Ca2Cl3Br (P-6m2)

This crystal was modelled from Mg2Cl3Br (P-6m2; itself a randomly generated crystal) by replacing Mg by Ca.

How was it computed?
PBEsol: plane-wave DFT (VASP), gave the structure
G0W0@PBE: many-body GW (VASP), at the PBEsol geometry
PET-OMAD-S+D3(BJ): machine-learned potential, relaxed for itself
HSE06+D4: hybrid DFT (our DFT code), at the PBEsol geometry

The G0W0@PBE gap is rough, as its k-mesh is coarse. The formation energy's elemental references include the Br2 molecule.

Where are the atoms?
Hexagonal, P-6m2 (No. 187), with a = 4.712 Å, c = 10.695 Å
Ca 2i (2/3, 1/3, 0.2429)
Cl 1e (2/3, 1/3, 0), 2h (1/3, 2/3, 0.2416)
Br 1f (2/3, 1/3, 1/2)

Ca has 1 Br at 2.75 and 4 Cl at 2.60 to 2.72 Å.

What does the calculation predict?
Property | Method and value
Band gap (eV) | PBEsol gives 4.03, G0W0@PBE gives 6.67, HSE06+D4 gives 5.23
Formation energy (eV/atom) | PBEsol gives −2.196, PET-OMAD-S+D3(BJ) gives −2.281
Volume per atom (Å³) | PBEsol gives 34.27, PET-OMAD-S+D3(BJ) gives 33.09
Mean static permittivity | PBEsol gives 8.7
Bulk modulus (GPa) | PBEsol gives 27
Harmonic-mean electron mass (m_e) | PBEsol gives 0.492

In PBEsol the gap is direct; the valence edge is mainly Br p.

What is known of its stability?
At 0 K, PBEsol finds no imaginary vibration at the zone centre, though local-orbital PBEsol+D3(BJ) in the program SIESTA finds it unstable against strain.

Computing times, on virtual CPUs of a shared Intel Xeon (Granite Rapids) server
Method | k-points | One run
PBEsol (VASP) | 6×6×2 | not given
HSE06+D4 (our DFT code) | 3×3×1 | 38 s on 1 CPU
G0W0@PBE (VASP) | 3×3×1 | not given
PET-OMAD-S+D3(BJ) | n/a | under 1 s on 1 CPU
One run is the wall time to compute the 6-atom cell from scratch, at fixed geometry with those k-points, plus any analysis of its bands, orbitals and charges, which differs between methods.